Relaxed structures: Pm-3n Nb3Sn(100) on Fd-3m Y2Ti2O7(100)

2 cells of Nb3Sn(100) on 1 of Y2Ti2O7(100), with [01-1] along [011]; the film is strained by −4.8% and −4.8% in the plane and +3.7% along its normal. The learned potential PET-MAD placed the film on the substrate, for up to three pairs of terminations. DFT then relaxed up to 6 Å on each side of the interface, with the rest of the substrate held and the rest of the film rigid, and the same atoms of each slab alone.

The interface (30 Nb, 56 O, 10 Sn, 16 Ti and 16 Y atoms), relaxed in r2SCAN+rVV10:
128
Lattice="7.1271 0 0 0 7.1271 0 0 0 48" pbc="T T F"
O 1.925 5.839 6.862
Y 2.168 3.989 8.116
Ti 1.789 7.102 8.117
O 2.769 1.557 8.601
O 0.155 0.417 8.727
O 0.303 3.689 9.025
O 4.84 6.044 9.164
O 2.008 5.826 9.394
O 3.584 3.689 9.754
Y 6.817 5.609 9.998
Ti 3.458 1.916 10.386
Y 7.096 2.03 10.395
Ti 3.726 5.542 10.436
O 3.562 0.151 11.3
O 2.003 2.161 11.422
O 5.071 2.2 11.374
O 7.112 0.076 11.55
O 5.132 5.122 11.621
O 2.234 5.06 11.77
O 7.118 3.546 12.186
Y 1.768 7.095 12.832
Y 5.387 0.023 12.89
Ti 5.38 3.6 12.897
Ti 1.793 3.687 12.872
O 3.564 3.564 13.676
O 3.564 0 14.13
O 1.461 2.103 14.13
O 5.666 2.103 14.13
O 1.461 5.024 14.13
O 5.666 5.024 14.13
O 0 0 14.584
Ti 0 1.782 15.39
Y 3.564 1.782 15.39
Ti 0 5.345 15.39
Y 3.564 5.345 15.39
O 0 3.564 16.196
O 1.461 1.461 16.65
O 5.666 1.461 16.65
O 3.564 3.564 16.65
O 1.461 5.666 16.65
O 5.666 5.666 16.65
O 3.564 0 17.104
Ti 1.782 0 17.91
Ti 5.345 0 17.91
Y 1.782 3.564 17.91
Y 5.345 3.564 17.91
O 0 0 18.716
O 2.103 1.461 19.169
O 5.024 1.461 19.169
O 0 3.564 19.169
O 2.103 5.666 19.169
O 5.024 5.666 19.169
O 3.564 3.564 19.623
Y 0 1.782 20.429
Ti 3.564 1.782 20.429
Y 0 5.345 20.429
Ti 3.564 5.345 20.429
O 3.564 0 21.235
O 0 0 21.689
O 2.103 2.103 21.689
O 5.024 2.103 21.689
O 2.103 5.024 21.689
O 5.024 5.024 21.689
O 0 3.564 22.143
Y 5.344 0.097 22.942
Ti 1.749 3.548 22.93
Y 1.779 7.094 22.947
Ti 5.395 3.52 22.96
O 3.538 3.501 23.692
O 3.565 0.029 24.196
O 1.36 2.135 24.204
O 5.699 4.984 24.189
O 5.686 2.159 24.257
O 1.504 5.059 24.305
O 7.064 0 24.653
Y 3.719 5.203 25.191
Y 3.387 1.886 25.382
Ti 7.117 5.42 25.479
Ti 0.068 1.726 25.604
O 0.179 3.604 26.459
O 1.559 1.226 26.573
O 5.193 1.367 26.746
O 3.398 3.626 26.718
O 5.458 5.52 26.727
O 2.906 6.237 27.095
Nb 1.777 4.549 27.575
Ti 4.607 6.921 27.668
Y 5.49 3.364 27.877
Nb 1.557 0.192 28.399
O 0.004 1.657 28.558
Sn 3.436 1.834 29.994
Sn 7.011 5.398 29.961
Nb 0.778 2.709 30.223
Nb 2.584 4.588 30.241
Nb 6.139 0.915 30.27
Nb 4.307 6.293 30.352
Nb 1.661 0.045 31.449
Nb 5.254 3.595 31.378
Nb 4.303 0.96 32.825
Nb 0.74 4.53 32.797
Sn 7.021 1.816 32.917
Nb 2.61 2.661 32.87
Nb 6.168 6.217 32.887
Sn 3.449 5.368 32.955
Nb 5.237 3.577 34.238
Nb 1.669 0.025 34.261
Nb 6.158 0.927 35.63
Sn 3.465 1.796 35.63
Nb 0.769 2.665 35.633
Nb 2.595 4.49 35.63
Sn 7.028 5.36 35.63
Nb 4.333 6.228 35.633
Nb 1.682 0.014 37.001
Nb 5.246 3.577 37.001
Sn 7.028 1.795 38.281
Sn 3.465 5.359 38.281
Nb 4.334 0.924 38.398
Nb 2.593 2.666 38.4
Nb 0.771 4.488 38.398
Nb 6.156 6.229 38.4
Nb 1.68 0.012 39.788
Nb 5.244 3.576 39.788
Nb 6.192 0.96 40.906
Nb 0.733 2.629 40.911
Nb 2.628 4.524 40.906
Nb 4.296 6.193 40.911
Sn 3.463 1.794 41.198
Sn 7.026 5.358 41.198

The slab of Fd-3m Y2Ti2O7(100) alone (56 O, 16 Ti and 16 Y atoms), relaxed in r2SCAN+rVV10:
88
Lattice="7.1271 0 0 0 7.1271 0 0 0 35.84" pbc="T T F"
O 1.925 5.839 6.874
Y 2.168 3.989 8.128
Ti 1.789 7.102 8.129
O 2.769 1.557 8.613
O 0.155 0.417 8.739
O 0.303 3.689 9.037
O 4.84 6.044 9.176
O 2.008 5.826 9.406
O 3.584 3.689 9.765
Y 6.817 5.609 10.01
Ti 3.458 1.916 10.397
Y 7.096 2.03 10.406
Ti 3.726 5.542 10.448
O 3.562 0.151 11.312
O 2.003 2.161 11.434
O 5.071 2.2 11.386
O 7.112 0.076 11.562
O 5.132 5.122 11.633
O 2.234 5.06 11.782
O 7.118 3.546 12.198
Y 1.768 7.095 12.844
Y 5.387 0.023 12.902
Ti 5.38 3.6 12.909
Ti 1.793 3.687 12.884
O 3.564 3.564 13.688
O 3.564 0 14.142
O 1.461 2.103 14.142
O 5.666 2.103 14.142
O 1.461 5.024 14.142
O 5.666 5.024 14.142
O 0 0 14.596
Ti 0 1.782 15.402
Y 3.564 1.782 15.402
Ti 0 5.345 15.402
Y 3.564 5.345 15.402
O 0 3.564 16.208
O 1.461 1.461 16.662
O 5.666 1.461 16.662
O 3.564 3.564 16.662
O 1.461 5.666 16.662
O 5.666 5.666 16.662
O 3.564 0 17.115
Ti 1.782 0 17.921
Ti 5.345 0 17.921
Y 1.782 3.564 17.921
Y 5.345 3.564 17.921
O 0 0 18.728
O 2.103 1.461 19.181
O 5.024 1.461 19.181
O 0 3.564 19.181
O 2.103 5.666 19.181
O 5.024 5.666 19.181
O 3.564 3.564 19.635
Y 0 1.782 20.441
Ti 3.564 1.782 20.441
Y 0 5.345 20.441
Ti 3.564 5.345 20.441
O 3.564 0 21.247
O 0 0 21.701
O 2.103 2.103 21.701
O 5.024 2.103 21.701
O 2.103 5.024 21.701
O 5.024 5.024 21.701
O 0 3.564 22.155
Ti 1.809 3.536 22.935
Y 1.824 7.116 22.938
Y 5.329 0.041 22.992
Ti 5.353 3.451 22.957
O 3.551 3.581 23.645
O 5.789 2.071 24.062
O 1.563 2.008 24.203
O 3.551 7.055 24.277
O 5.567 4.974 24.392
O 1.506 4.931 24.451
O 7.126 6.979 24.525
Ti 0.156 1.59 25.389
Y 3.538 5.107 25.43
Ti 7.018 5.22 25.44
Y 3.25 1.533 25.82
O 0.002 3.447 26.071
O 5.568 1.297 26.43
O 1.275 1.113 26.671
O 3.871 3.444 26.79
O 3.697 6.728 27.096
O 6.322 5.591 27.215
Ti 5.333 0.031 27.711
Y 5.726 3.135 27.721
O 5.475 1.299 28.959

The strained slab of Pm-3n Nb3Sn(100) alone (30 Nb and 10 Sn atoms), relaxed in r2SCAN+rVV10:
40
Lattice="7.1271 0 0 0 7.1271 0 0 0 25.6" pbc="T T F"
Nb 5.12 3.592 6.601
Nb 1.657 7.069 6.602
Sn 3.389 1.767 7.774
Sn 6.953 5.33 7.759
Nb 6.13 0.944 7.926
Nb 0.645 2.587 7.914
Nb 2.557 4.496 7.926
Nb 4.221 6.162 7.921
Nb 5.179 3.543 9.188
Nb 1.6 7.118 9.187
Nb 4.251 0.906 10.609
Nb 2.529 2.628 10.611
Nb 0.686 4.471 10.608
Nb 6.094 6.191 10.609
Sn 6.954 1.768 10.668
Sn 3.39 5.331 10.652
Nb 5.169 3.551 11.989
Nb 1.609 7.109 11.989
Nb 6.084 0.896 13.373
Sn 3.39 1.766 13.374
Nb 0.695 2.634 13.376
Nb 2.52 4.46 13.373
Sn 6.954 5.329 13.374
Nb 4.258 6.198 13.376
Nb 5.172 3.547 14.744
Nb 1.608 7.11 14.744
Sn 6.954 1.765 16.024
Sn 3.39 5.328 16.024
Nb 4.26 0.893 16.141
Nb 2.518 2.635 16.143
Nb 0.696 4.457 16.141
Nb 6.082 6.198 16.143
Nb 5.169 3.545 17.531
Nb 1.606 7.108 17.531
Nb 6.117 0.93 18.649
Nb 2.554 4.493 18.649
Nb 0.658 2.599 18.654
Nb 4.222 6.162 18.654
Sn 3.388 1.764 18.941
Sn 6.952 5.327 18.941

The interface (30 Nb, 56 O, 10 Sn, 16 Ti and 16 Y atoms), relaxed in r2SCAN+rVV10:
128
Lattice="7.1271 0 0 0 7.1271 0 0 0 50.4" pbc="T T F"
O 1.437 1.555 7.502
O 1.432 5.567 7.506
Y 1.88 3.56 8.427
Ti 1.342 7.125 8.417
O 6.942 0.001 9.548
O 2.249 1.294 9.832
O 0.252 3.563 9.757
O 2.248 5.834 9.834
O 3.549 3.562 10.247
Y 0.084 1.777 10.932
Y 0.085 5.354 10.93
Ti 3.37 1.833 11.108
Ti 3.372 5.287 11.106
O 3.602 0 11.88
O 5.123 2.097 12.066
O 5.124 5.031 12.065
O 0.037 -0.001 12.297
O 2.043 2.11 12.302
O 2.044 5.018 12.302
O 0.022 3.562 12.824
Y 5.338 0.001 13.438
Ti 5.426 3.565 13.412
Y 1.76 0 13.545
Ti 1.798 3.564 13.653
O 3.564 3.564 14.317
O 3.564 0 14.771
O 1.461 2.103 14.771
O 5.666 2.103 14.771
O 1.461 5.024 14.771
O 5.666 5.024 14.771
O 0 0 15.225
Ti 0 1.782 16.031
Y 3.564 1.782 16.031
Ti 0 5.345 16.031
Y 3.564 5.345 16.031
O 0 3.564 16.837
O 1.461 1.461 17.291
O 5.666 1.461 17.291
O 3.564 3.564 17.291
O 1.461 5.666 17.291
O 5.666 5.666 17.291
O 3.564 0 17.745
Ti 1.782 0 18.551
Ti 5.345 0 18.551
Y 1.782 3.564 18.551
Y 5.345 3.564 18.551
O 0 0 19.357
O 2.103 1.461 19.811
O 5.024 1.461 19.811
O 0 3.564 19.811
O 2.103 5.666 19.811
O 5.024 5.666 19.811
O 3.564 3.564 20.265
Y 0 1.782 21.071
Ti 3.564 1.782 21.071
Y 0 5.345 21.071
Ti 3.564 5.345 21.071
O 3.564 0 21.877
O 0 0 22.331
O 2.103 2.103 22.331
O 5.024 2.103 22.331
O 2.103 5.024 22.331
O 5.024 5.024 22.331
O 0 3.564 22.784
Ti 5.309 3.565 23.468
Y 5.308 7.125 23.52
Ti 1.828 3.571 23.599
Y 1.793 7.109 23.643
O 3.582 3.575 24.344
O 5.602 2.085 24.83
O 5.612 5.047 24.816
O 3.615 7.123 24.801
O 1.581 2.04 25.015
O 1.585 5.1 25.03
O 0.013 0.005 25.192
Ti 7.002 1.807 25.948
Ti 6.986 5.335 25.953
Y 3.618 1.848 26.058
Y 3.663 5.337 26.148
O 0.057 3.576 26.698
O 3.906 3.55 27.323
O 6.031 1.347 27.421
O 5.893 5.778 27.368
O 3.486 0.08 27.524
Y 5.744 3.524 28.444
Ti 4.977 0.055 28.612
O 4.907 1.767 29.607
O 4.873 5.543 29.636
Nb 3.122 1.948 30.602
Nb 6.71 5.547 30.699
Nb 4.043 6.357 31.458
Nb 5.727 1.085 31.57
Sn 1.345 0.213 31.883
Nb 0.49 3.009 31.901
Sn 4.885 3.726 32.072
Nb 2.177 4.567 32.106
Nb 3.059 1.967 33.253
Nb 6.686 5.549 33.255
Sn 4.872 0.195 34.54
Nb 0.444 1.044 34.67
Nb 5.745 2.877 34.724
Nb 4.008 4.623 34.707
Nb 2.172 6.462 34.684
Sn 1.304 3.746 34.756
Nb 3.136 1.938 36.01
Nb 6.62 5.586 36.008
Sn 1.313 0.198 37.425
Nb 5.744 1.067 37.428
Nb 0.443 2.892 37.425
Sn 4.877 3.762 37.425
Nb 2.181 4.63 37.428
Nb 4.006 6.456 37.425
Nb 3.094 1.979 38.795
Nb 6.658 5.543 38.795
Sn 4.876 0.197 40.076
Sn 1.313 3.761 40.076
Nb 0.441 1.067 40.194
Nb 5.746 2.89 40.193
Nb 4.004 4.631 40.194
Nb 2.183 6.453 40.193
Nb 3.092 1.977 41.583
Nb 6.656 5.541 41.583
Nb 5.708 1.031 42.705
Nb 0.476 2.926 42.7
Nb 2.144 4.595 42.705
Nb 4.04 6.489 42.7
Sn 1.311 0.196 42.993
Sn 4.874 3.76 42.993

The interface (30 Nb, 56 O, 10 Sn, 16 Ti and 16 Y atoms), relaxed in r2SCAN+rVV10:
128
Lattice="7.1271 0 0 0 7.1271 0 0 0 50.4" pbc="T T F"
O 1.437 1.555 7.241
O 1.432 5.567 7.245
Y 1.88 3.56 8.166
Ti 1.342 7.125 8.155
O 6.942 0.001 9.287
O 0.252 3.563 9.496
O 2.249 1.294 9.57
O 2.248 5.834 9.573
O 3.549 3.562 9.986
Y 0.084 1.777 10.67
Y 0.085 5.354 10.668
Ti 3.37 1.833 10.847
Ti 3.372 5.287 10.845
O 3.602 0 11.619
O 5.123 2.097 11.805
O 5.124 5.031 11.804
O 0.037 -0.001 12.036
O 2.043 2.11 12.04
O 2.044 5.018 12.041
O 0.022 3.562 12.563
Y 5.338 0.001 13.176
Ti 5.426 3.565 13.151
Y 1.76 0 13.284
Ti 1.798 3.564 13.392
O 3.564 3.564 14.056
O 3.564 0 14.51
O 1.461 2.103 14.51
O 5.666 2.103 14.51
O 1.461 5.024 14.51
O 5.666 5.024 14.51
O 0 0 14.964
Ti 0 1.782 15.77
Y 3.564 1.782 15.77
Ti 0 5.345 15.77
Y 3.564 5.345 15.77
O 0 3.564 16.576
O 1.461 1.461 17.03
O 5.666 1.461 17.03
O 3.564 3.564 17.03
O 1.461 5.666 17.03
O 5.666 5.666 17.03
O 3.564 0 17.484
Ti 1.782 0 18.29
Ti 5.345 0 18.29
Y 1.782 3.564 18.29
Y 5.345 3.564 18.29
O 0 0 19.096
O 2.103 1.461 19.549
O 5.024 1.461 19.549
O 0 3.564 19.549
O 2.103 5.666 19.549
O 5.024 5.666 19.549
O 3.564 3.564 20.003
Y 0 1.782 20.809
Ti 3.564 1.782 20.809
Y 0 5.345 20.809
Ti 3.564 5.345 20.809
O 3.564 0 21.616
O 0 0 22.069
O 2.103 2.103 22.069
O 5.024 2.103 22.069
O 2.103 5.024 22.069
O 5.024 5.024 22.069
O 0 3.564 22.523
Ti 5.28 3.565 23.21
Y 5.29 7.12 23.239
Ti 1.811 3.571 23.315
Y 1.778 7.072 23.405
O 3.591 3.568 24.118
O 5.653 5.039 24.549
O 3.611 7.096 24.523
O 5.635 2.069 24.551
O 1.595 2.021 24.74
O 1.548 5.063 24.761
O 0.038 7.123 25.076
Ti 7.065 1.857 25.646
Ti 6.991 5.292 25.734
Y 3.628 1.822 25.798
Y 3.69 5.292 25.885
O 0.097 3.561 26.554
O 3.936 3.507 27.076
O 5.728 5.646 27.138
O 3.493 0.005 27.207
O 5.972 1.413 27.158
Ti 5.088 0.14 28.162
Y 5.695 3.443 28.28
O 4.595 1.653 29.353
O 6.301 6.674 29.444
Sn 0.936 1.534 30.992
Sn 4.409 5.061 31.044
Nb 5.377 0.628 31.094
Nb 3.587 2.385 31.056
Nb 0.065 5.89 31.12
Nb 1.751 4.209 31.207
Nb 6.252 3.303 32.293
Nb 2.673 6.871 32.29
Nb 0.037 0.64 33.744
Nb 1.736 2.366 33.739
Nb 3.604 4.217 33.744
Nb 5.333 5.929 33.75
Sn 4.452 1.521 33.756
Sn 0.906 5.076 33.838
Nb 6.234 3.281 35.127
Nb 2.696 6.865 35.131
Nb 5.329 0.633 36.506
Sn 0.897 1.504 36.506
Nb 3.592 2.372 36.506
Nb 1.766 4.196 36.506
Sn 4.46 5.067 36.506
Nb 0.028 5.936 36.506
Nb 6.242 3.284 37.878
Nb 2.678 6.848 37.878
Sn 4.462 1.501 39.188
Sn 0.898 5.064 39.188
Nb 0.029 0.633 39.267
Nb 1.764 2.369 39.272
Nb 3.592 4.196 39.267
Nb 5.327 5.933 39.272
Nb 6.24 3.284 40.668
Nb 2.676 6.848 40.668
Nb 5.292 0.665 41.906
Nb 3.624 2.336 41.906
Nb 1.729 4.229 41.906
Nb 0.061 5.899 41.906
Sn 0.893 1.5 42.094
Sn 4.456 5.064 42.094
Nb 6.233 3.278 43.228
Nb 2.669 6.841 43.228

The strained slab of Pm-3n Nb3Sn(100) alone (30 Nb and 10 Sn atoms), relaxed in r2SCAN+rVV10:
40
Lattice="7.1271 0 0 0 7.1271 0 0 0 25.6" pbc="T T F"
Sn 0.869 1.506 6.573
Sn 4.432 5.069 6.573
Nb 5.27 0.668 6.912
Nb 3.594 2.344 6.913
Nb 1.706 4.232 6.912
Nb 0.031 5.907 6.913
Nb 6.215 3.288 7.988
Nb 2.651 6.852 7.989
Nb 0.011 0.647 9.443
Nb 1.729 2.366 9.431
Nb 3.574 4.211 9.443
Nb 5.293 5.93 9.431
Sn 4.434 1.508 9.552
Sn 0.871 5.071 9.552
Nb 6.216 3.29 10.846
Nb 2.653 6.854 10.846
Nb 5.304 0.639 12.221
Sn 0.872 1.51 12.221
Nb 3.567 2.378 12.221
Nb 1.741 4.202 12.221
Sn 4.435 5.073 12.221
Nb 0.004 5.942 12.221
Nb 6.217 3.29 13.592
Nb 2.653 6.854 13.592
Sn 4.437 1.507 14.903
Sn 0.873 5.071 14.903
Nb 0.004 0.639 14.982
Nb 1.739 2.375 14.986
Nb 3.567 4.202 14.982
Nb 5.303 5.939 14.986
Nb 6.215 3.29 16.382
Nb 2.652 6.854 16.382
Nb 5.267 0.671 17.62
Nb 3.599 2.342 17.621
Nb 1.704 4.235 17.62
Nb 0.036 5.905 17.621
Sn 0.868 1.506 17.808
Sn 4.432 5.07 17.808
Nb 6.208 3.284 18.943
Nb 2.644 6.847 18.943
